Relaxed structures from a DFT study of interstitial H in amorphous In-Ga-Sn oxide (In:Ga:Sn = 4:1:1)

They can include metastable forms and reference structures, such as a clean host or a free molecule. Learned potentials proposed many of the starting structures, and made any amorphous part.

A periodic cell (Ga10HIn40O95Sn10, charge -1), relaxed in HSE06:
156
Lattice="12.4992 0 0 0 12.4992 0 0 0 12.4992" pbc="T T T"
O 0.062 0.649 0.144
O 7.305 4.85 0.238
Sn 3.724 0.235 0.384
O 12.236 7.322 0.426
In 0.709 5.23 0.489
O 7.759 10.935 0.476
In 3.827 6.785 0.598
In 10.183 7.861 0.723
O 2.802 11.044 0.906
O 10.321 11.275 0.981
O 4.664 4.907 1.168
O 2.318 8.387 1.178
In 12.312 11.042 1.208
In 7.123 1.521 1.274
O 1.407 3.422 1.42
O 5.432 0.153 1.486
O 11.077 2.221 1.708
In 10.313 4.243 1.679
O 9.594 6.17 1.741
O 6.947 7.075 1.695
In 3.686 3.175 1.759
Sn 0.533 1.588 1.858
O 2.696 1.223 2.047
O 8.505 3.189 2.04
O 9.053 8.858 2.144
O 5.358 9.854 2.069
Sn 8.784 10.912 2.213
In 6.816 4.715 2.27
In 0.779 7.673 2.344
O 8.337 0.403 2.523
O 5.804 2.824 2.546
O 12.009 9.322 2.506
In 3.253 9.734 2.521
O 12.102 5.029 2.623
O 1.95 5.921 2.554
O 4.278 7.499 2.718
Ga 5.958 8.233 2.742
O 0.401 12.226 2.752
Ga 8.559 7.142 3.035
Ga 1.202 4.125 3.303
In 9.448 1.913 3.442
In 5.586 11.719 3.37
O 3.039 3.74 3.693
O 7.357 10.691 3.67
O 3.462 11.581 3.711
O 0.796 2.231 3.82
O 8.016 5.5 3.883
In 3.599 5.817 3.873
O 10.095 10.821 3.915
O 5.552 5.347 4.116
O 10.054 7.315 4.126
In 2.664 1.088 4.181
O 7.073 8.002 4.184
Sn 11.044 8.999 4.293
O 2.32 9.135 4.259
O 10.477 3.745 4.421
O 0.105 7.481 4.38
In 11.44 5.733 4.519
In 12 11.878 4.587
O 5.486 0.781 4.694
O 10.833 1 4.665
In 5.918 2.819 4.713
O 8.009 2.588 4.935
O 0.611 4.45 5.213
Ga 6.485 6.528 5.151
In 8.429 10.709 5.408
In 11.858 2.579 5.576
In 8.913 4.583 5.561
O 12.259 10.051 5.59
In 2.794 10.741 5.581
O 1.344 12.372 5.57
H 4.847 3.636 5.758
In 1.567 7.886 5.787
O 4.967 10.85 5.789
O 2.731 6.089 5.888
O 9.812 9.206 5.989
O 3.355 1.43 6.138
O 5.168 7.34 6.304
O 10.566 5.769 6.391
O 7.751 6.227 6.488
O 7.808 12.336 6.46
Sn 5.076 0.26 6.629
Ga 1.661 4.471 6.743
In 8.334 1.794 6.933
O 2.846 9.122 6.955
In 8.57 7.958 7.113
In 5.266 9.283 7.102
O 7.375 9.662 7.077
Ga 1.882 0.74 7.225
O 6.09 1.891 7.216
O 10.549 1.92 7.15
O 0.974 2.535 7.171
O 8.268 3.789 7.328
Ga 4.17 6.061 7.32
O 0.321 7.877 7.479
In 11.349 9.713 7.598
O 3.235 11.89 7.603
O 3.181 4.388 7.783
O 10.217 11.481 7.793
O 5.652 5.061 7.886
O 0.505 4.907 8.235
In 11.365 6.373 8.19
In 4.968 3.134 8.415
In 7.924 11.467 8.374
O 5.824 11.905 8.373
O 0.532 0.234 8.496
Sn 7.564 5.23 8.489
O 10.038 8.249 8.529
Sn 10.946 0.655 8.654
In 1.989 8.854 8.797
Ga 0.387 3.139 8.919
O 3.549 6.897 8.917
O 8.644 1.032 9.03
O 7.231 7.245 9.016
O 9.471 5.538 9.057
O 4.796 9.526 9.091
O 3.975 1.326 9.294
O 0.005 9.771 9.36
Sn 4.169 11.706 9.502
O 11.535 2.295 9.768
O 6.969 3.711 9.784
In 2.644 5.233 9.923
O 2.512 10.638 9.993
In 5.329 7.817 10.127
O 8.337 10.459 10.065
O 1.653 3.326 10.226
In 8.715 8.385 10.237
O 4.195 3.818 10.281
O 11.699 6.638 10.259
In 0.722 11.834 10.473
O 11.116 12.265 10.497
Sn 8.079 2.187 10.61
Ga 3.07 2.191 10.7
O 1.687 8.043 10.667
In 10.172 5.246 10.966
Sn 12.245 8.443 10.978
O 2.397 0.484 11.27
O 9.514 3.317 11.274
O 4.85 11.61 11.429
O 5.457 6.243 11.462
O 6.97 8.459 11.523
O 10.396 9.115 11.515
In 9.442 11.335 11.584
In 5.644 4.085 11.732
O 8.964 6.818 11.674
O 8.998 0.875 11.891
In 10.942 1.824 11.91
O 6.571 2.137 11.891
In 2.566 9.586 11.895
O 2.403 5.695 11.95
O 4.403 8.641 12.001
O 0.477 10.202 11.965
O 3.953 2.218 12.393
O 11.469 4.393 12.371
Ga 7.164 6.68 12.353
In 5.983 10.11 12.441

A periodic cell (Ga10HIn40O95Sn10, charge -1), relaxed in r2SCAN:
156
Lattice="12.4992 0 0 0 12.4992 0 0 0 12.4992" pbc="T T T"
In 5.917 10.078 0.013
O 0.139 0.648 0.077
O 7.399 4.963 0.109
O 12.142 7.348 0.203
Sn 3.726 0.213 0.44
O 7.717 10.908 0.474
In 3.799 6.695 0.664
In 10.19 7.969 0.72
O 2.691 11.04 0.855
O 10.29 11.393 0.944
O 4.765 4.818 1.108
In 7.054 1.439 1.208
O 2.303 8.291 1.206
In 12.272 10.971 1.18
O 1.466 3.433 1.271
O 11.173 2.38 1.453
O 5.395 0.069 1.569
O 7.043 7.307 1.635
In 3.721 3.14 1.74
O 9.582 6.217 1.736
Sn 0.559 1.605 1.808
In 10.361 4.318 1.817
O 8.535 3.194 1.918
O 2.677 1.192 2.032
In 6.906 4.617 2.072
In 0.671 7.29 2.099
O 5.136 9.811 2.175
Sn 8.743 10.978 2.197
O 9.203 8.91 2.334
O 11.941 9.148 2.255
O 8.267 0.438 2.513
O 5.847 2.817 2.538
O 12.19 5.238 2.487
In 2.992 9.814 2.527
O 2.151 5.81 2.678
O 0.316 12.248 2.672
O 4.492 7.106 2.753
Ga 5.907 8.242 2.794
Ga 8.501 7.137 3.04
Ga 1.252 4.205 3.164
In 9.351 1.972 3.399
In 5.401 11.649 3.512
O 0.731 2.408 3.639
O 7.261 10.694 3.615
O 3.154 3.513 3.75
O 7.743 5.482 3.816
O 10.027 10.947 3.825
O 3.169 11.623 3.848
Sn 10.911 8.975 4.041
O 10.432 3.896 4.123
In 3.675 5.673 4.056
O 9.96 7.201 4.239
O 0.12 7.496 4.211
O 7.038 7.955 4.22
In 2.615 1.261 4.265
O 2.593 8.987 4.324
O 10.754 1.133 4.542
In 11.545 5.745 4.53
In 11.886 11.952 4.517
O 5.149 0.923 4.607
In 5.904 2.864 4.714
O 7.992 2.671 4.892
O 5.396 4.913 4.939
O 0.7 4.48 5.131
Ga 6.511 6.416 5.189
O 12.225 10.026 5.173
In 8.393 10.805 5.332
In 12.026 2.499 5.54
In 8.981 4.624 5.49
O 0.82 0.583 5.551
In 1.562 7.841 5.698
In 2.761 10.612 5.686
O 5.021 10.924 5.703
O 9.806 9.314 5.856
O 2.729 6.086 5.958
O 3.149 1.321 6.298
O 5.26 7.323 6.287
O 10.744 5.528 6.42
O 7.901 6.26 6.443
O 7.755 12.465 6.362
Sn 4.989 0.34 6.622
Ga 1.658 4.521 6.783
In 8.387 1.867 6.87
O 5.894 2.169 6.874
O 10.551 1.995 7.05
In 8.576 8.086 7.02
O 3.091 8.899 6.961
O 7.365 9.782 7.017
In 5.27 9.283 7.054
O 1.178 10.874 7.128
Ga 1.702 0.309 7.225
O 0.854 2.832 7.233
O 8.298 3.838 7.274
Ga 4.252 6.074 7.317
O 0.27 8.016 7.333
In 11.505 9.888 7.331
O 10.259 11.607 7.704
O 3.453 11.821 7.664
O 3.252 4.395 7.759
O 5.734 5.058 7.872
In 11.374 6.471 8.132
In 7.967 11.557 8.297
In 4.934 3.179 8.445
O 0.722 5.143 8.423
Sn 7.63 5.296 8.45
O 10.084 8.333 8.405
O 5.959 12.243 8.386
Sn 10.902 0.818 8.627
In 1.861 9.243 8.587
O 0.536 0.563 8.669
O 3.772 6.913 8.931
O 7.26 7.324 8.94
O 8.695 1.17 9.007
Ga 0.387 3.248 8.973
O 9.506 5.555 9.099
O 5.009 9.713 9.099
O 12.355 9.881 9.342
O 4.02 1.359 9.423
Sn 4.34 11.709 9.509
O 11.423 2.485 9.764
O 7.013 3.766 9.773
In 2.574 5.432 9.841
O 8.319 10.518 9.981
O 2.552 10.766 10.024
In 5.337 7.878 10.097
In 8.756 8.438 10.142
O 11.68 6.711 10.168
O 4.133 3.916 10.29
In 0.605 11.706 10.305
O 1.563 3.394 10.416
O 1.674 8.136 10.412
O 11.053 12.387 10.492
Ga 3.094 2.312 10.727
Sn 8.148 2.325 10.65
Sn 12.219 8.483 10.91
In 10.275 5.322 11.015
O 2.229 0.613 11.359
O 9.613 3.413 11.5
O 5.455 6.329 11.506
O 6.986 8.537 11.455
O 10.353 9.242 11.48
In 9.395 11.329 11.538
O 4.846 11.664 11.491
In 5.676 4.194 11.647
O 9.021 6.917 11.652
In 2.532 9.505 11.84
H 1.383 0.798 11.916
O 8.92 0.893 11.888
In 10.92 1.727 11.868
O 6.578 2.241 11.885
O 2.338 5.748 11.913
O 0.474 10.21 11.912
O 4.394 8.663 12.009
In 0.533 4.735 12.281
Ga 7.197 6.805 12.317
O 3.992 2.163 12.388

A periodic cell (Ga10HIn40O95Sn10, charge -1), relaxed in HSE06:
156
Lattice="12.4992 0 0 0 12.4992 0 0 0 12.4992" pbc="T T T"
In 5.917 10.066 0.003
O 0.137 0.685 0.07
O 7.382 4.976 0.15
O 12.129 7.416 0.227
Sn 3.71 0.195 0.445
O 7.71 10.898 0.471
In 3.794 6.68 0.655
In 10.161 7.954 0.691
O 2.699 11.023 0.864
O 10.283 11.372 0.932
O 4.745 4.794 1.094
In 7.007 1.445 1.234
O 2.309 8.278 1.21
In 12.261 10.979 1.184
O 1.466 3.452 1.271
O 11.189 2.444 1.401
O 5.368 0.075 1.581
O 7.069 7.365 1.62
In 3.703 3.132 1.738
O 9.571 6.214 1.719
Sn 0.534 1.638 1.789
O 8.537 3.198 1.944
In 10.357 4.33 1.874
O 2.647 1.191 2.025
In 6.907 4.597 2.095
In 0.662 7.315 2.121
O 5.129 9.8 2.182
Sn 8.739 10.979 2.184
O 9.24 8.92 2.315
O 12.006 9.202 2.32
O 8.272 0.445 2.474
O 12.184 5.258 2.509
In 2.997 9.793 2.526
O 5.84 2.82 2.564
O 2.131 5.832 2.711
O 4.51 7.066 2.736
O 0.28 12.286 2.656
Ga 5.9 8.228 2.783
Ga 8.506 7.146 3.029
Ga 1.244 4.219 3.167
In 9.298 1.972 3.424
In 5.394 11.64 3.508
O 0.714 2.421 3.622
O 7.26 10.711 3.603
O 3.135 3.518 3.732
O 7.74 5.494 3.809
O 10 10.955 3.819
O 3.182 11.609 3.838
Sn 10.904 8.992 4.04
O 10.411 3.929 4.134
In 3.673 5.652 4.05
In 2.53 1.215 4.221
O 9.979 7.215 4.204
O 0.122 7.509 4.239
O 7.026 7.947 4.209
O 2.581 8.989 4.327
O 10.746 1.171 4.515
In 11.551 5.761 4.548
In 11.843 11.969 4.492
O 5.264 0.874 4.643
In 5.896 2.846 4.744
O 7.981 2.679 4.919
O 5.399 4.905 4.925
O 0.684 4.471 5.148
Ga 6.505 6.416 5.185
O 12.155 10.065 5.203
In 8.366 10.791 5.325
O 0.766 0.591 5.537
In 12.035 2.493 5.545
In 8.978 4.643 5.499
In 1.577 7.83 5.711
In 2.798 10.591 5.68
O 5.003 10.898 5.726
O 9.763 9.304 5.836
O 2.737 6.074 5.959
O 3.13 1.228 6.205
O 5.265 7.317 6.304
O 10.729 5.574 6.421
O 7.894 6.264 6.44
O 7.824 12.462 6.379
Sn 4.978 0.324 6.623
Ga 1.661 4.521 6.793
In 8.43 1.867 6.878
O 5.838 2.162 6.886
In 8.561 8.086 7.021
O 3.089 8.884 6.98
O 7.355 9.776 7.021
O 10.574 1.972 7.053
In 5.269 9.272 7.076
O 1.222 10.868 7.079
Ga 1.688 0.274 7.192
O 0.874 2.827 7.233
O 8.302 3.837 7.27
Ga 4.266 6.065 7.33
O 0.268 8.027 7.327
In 11.48 9.877 7.328
O 10.274 11.598 7.726
O 3.463 11.849 7.694
O 3.26 4.392 7.773
O 5.75 5.045 7.876
In 11.378 6.486 8.136
In 7.978 11.559 8.297
O 0.721 5.134 8.428
O 10.068 8.337 8.391
O 5.964 12.214 8.369
In 4.952 3.181 8.467
Sn 7.642 5.289 8.453
O 0.536 0.526 8.643
Sn 10.921 0.801 8.631
In 1.849 9.266 8.583
O 7.269 7.306 8.947
O 8.701 1.182 9.005
Ga 0.408 3.243 8.969
O 3.794 6.879 8.956
O 9.514 5.549 9.091
O 5.007 9.701 9.109
O 12.359 9.891 9.328
O 4.063 1.351 9.449
Sn 4.353 11.705 9.514
O 11.456 2.463 9.753
O 7.031 3.767 9.784
In 2.606 5.388 9.841
O 8.338 10.524 9.975
O 2.559 10.769 10.025
In 5.335 7.871 10.109
In 8.75 8.443 10.135
O 11.661 6.752 10.166
O 4.165 3.898 10.31
In 0.614 11.705 10.298
O 1.603 3.375 10.393
O 1.658 8.176 10.415
O 11.075 12.383 10.486
Ga 3.119 2.29 10.737
Sn 8.16 2.325 10.651
Sn 12.215 8.508 10.914
In 10.284 5.333 11.001
O 2.226 0.603 11.372
O 6.979 8.536 11.44
O 9.622 3.424 11.453
O 5.46 6.332 11.522
O 10.345 9.237 11.466
In 9.403 11.339 11.529
O 4.838 11.652 11.497
O 9.008 6.911 11.635
In 5.697 4.201 11.662
O 8.957 0.897 11.848
In 10.93 1.752 11.842
In 2.529 9.505 11.841
H 1.38 0.799 11.917
O 6.612 2.256 11.909
O 2.336 5.753 11.893
O 0.471 10.233 11.915
O 4.388 8.665 12.011
In 0.538 4.739 12.271
Ga 7.195 6.811 12.325
O 3.994 2.131 12.407

A periodic cell (Ga10In40O95Sn10), relaxed in r2SCAN:
155
Lattice="12.4992 0 0 0 12.4992 0 0 0 12.4992" pbc="T T T"
O 7.468 4.879 0.069
In 5.9 10.088 0.078
O 12.246 7.219 0.231
Sn 3.6 0.107 0.526
O 7.637 11.131 0.524
In 3.903 6.67 0.709
In 10.259 7.852 0.775
In 7.143 0.921 0.909
O 2.836 10.84 0.974
O 10.304 11.289 0.997
O 4.762 4.754 1.067
O 11.459 2.006 1.191
O 1.638 3.377 1.263
O 2.32 8.201 1.268
In 12.221 10.667 1.316
O 5.337 0.019 1.611
Sn 0.837 1.443 1.599
O 6.996 7.009 1.716
In 3.952 3.018 1.82
In 10.592 4.238 1.764
O 9.649 6.117 1.787
O 8.856 3.147 1.856
In 7.183 4.483 2.061
O 8.977 8.819 2.146
O 2.84 1.14 2.18
In 0.724 7.188 2.179
O 5.287 9.744 2.207
Sn 8.741 10.864 2.246
O 11.813 8.894 2.325
O 8.297 0.362 2.518
O 12.303 5.132 2.537
O 0.389 12.134 2.529
O 6.001 2.816 2.58
In 3.164 9.612 2.624
O 2.219 5.712 2.664
O 4.449 7.196 2.808
Ga 6.006 8.15 2.814
Ga 8.57 7.056 3.062
Ga 1.372 4.053 3.167
In 9.325 1.901 3.42
O 0.766 2.265 3.515
In 5.43 11.65 3.571
O 7.291 10.686 3.711
O 3.233 3.454 3.792
O 10.082 10.76 3.834
O 7.865 5.394 3.887
O 3.216 11.545 3.903
In 3.719 5.657 4.061
O 7.135 7.891 4.234
Sn 11.03 8.882 4.243
In 2.652 1.228 4.338
O 10.563 3.772 4.256
O 10.034 7.167 4.25
O 0.202 7.416 4.323
O 2.613 8.934 4.431
In 11.967 11.93 4.423
O 10.731 1.014 4.54
In 11.632 5.644 4.566
O 5.13 0.925 4.657
In 5.938 2.86 4.734
O 8.028 2.634 4.917
O 5.44 4.927 4.939
O 0.796 4.352 5.122
Ga 6.581 6.39 5.227
O 12.337 10.047 5.197
In 8.454 10.747 5.398
In 12.042 2.429 5.49
In 9.063 4.588 5.548
O 0.836 0.561 5.574
In 2.768 10.602 5.739
In 1.613 7.814 5.84
O 5.059 10.926 5.789
O 2.776 6.052 5.981
O 9.893 9.279 5.997
O 5.307 7.355 6.281
O 3.15 1.297 6.384
O 7.789 12.414 6.412
O 10.824 5.527 6.459
O 7.959 6.253 6.494
Sn 5 0.33 6.682
Ga 1.713 4.446 6.778
In 8.472 1.812 6.858
O 5.884 2.161 6.91
O 10.616 1.92 7.051
O 3.096 8.92 7.07
In 5.284 9.281 7.126
O 7.403 9.765 7.098
In 8.607 8.065 7.171
O 1.185 10.91 7.195
Ga 1.708 0.335 7.31
O 0.886 2.784 7.282
O 8.343 3.783 7.312
Ga 4.295 6.101 7.292
O 0.265 8.062 7.417
In 11.543 9.923 7.461
O 3.479 11.787 7.743
O 3.268 4.391 7.808
O 5.748 5.044 7.771
O 10.297 11.597 7.861
In 11.409 6.491 8.174
O 0.783 5.155 8.415
Sn 7.602 5.268 8.425
In 7.964 11.544 8.364
In 4.938 3.195 8.46
O 10.124 8.358 8.542
O 5.971 12.344 8.515
Sn 10.987 0.82 8.68
In 1.876 9.417 8.678
O 0.58 0.54 8.807
O 3.88 6.925 8.925
O 8.709 1.095 8.984
Ga 0.428 3.3 8.989
O 9.454 5.647 9.029
O 7.253 7.335 8.998
O 5.016 9.746 9.177
O 3.782 1.314 9.536
O 12.379 9.958 9.481
Sn 4.341 11.737 9.592
O 11.437 2.563 9.716
O 6.843 3.684 9.688
In 2.606 5.517 9.77
O 8.36 10.542 10.075
O 11.697 6.596 10.231
In 5.383 7.895 10.152
In 8.759 8.461 10.242
O 2.542 10.887 10.221
O 4.127 3.945 10.316
O 1.7 8.139 10.387
Sn 7.924 2.17 10.522
O 1.511 3.462 10.533
In 0.636 11.812 10.602
O 11.124 0.067 10.71
Ga 3.079 2.448 10.791
Sn 12.234 8.413 10.923
In 10.081 5.287 10.951
O 9.323 3.373 11.115
O 5.53 6.313 11.52
O 7.016 8.557 11.589
O 10.409 9.184 11.554
In 9.477 11.358 11.591
O 4.837 11.692 11.566
In 10.794 2.043 11.746
In 5.706 4.183 11.672
O 9.009 6.907 11.7
O 2.467 5.863 11.841
O 8.813 0.879 11.873
O 6.446 2.136 11.866
In 2.526 9.411 11.922
O 4.412 8.616 12.049
O 0.483 10.105 12.029
O 1.476 0.522 12.292
O 11.414 4.316 12.267
O 3.831 2.017 12.399
In 0.876 4.769 12.388
Ga 7.219 6.755 12.373
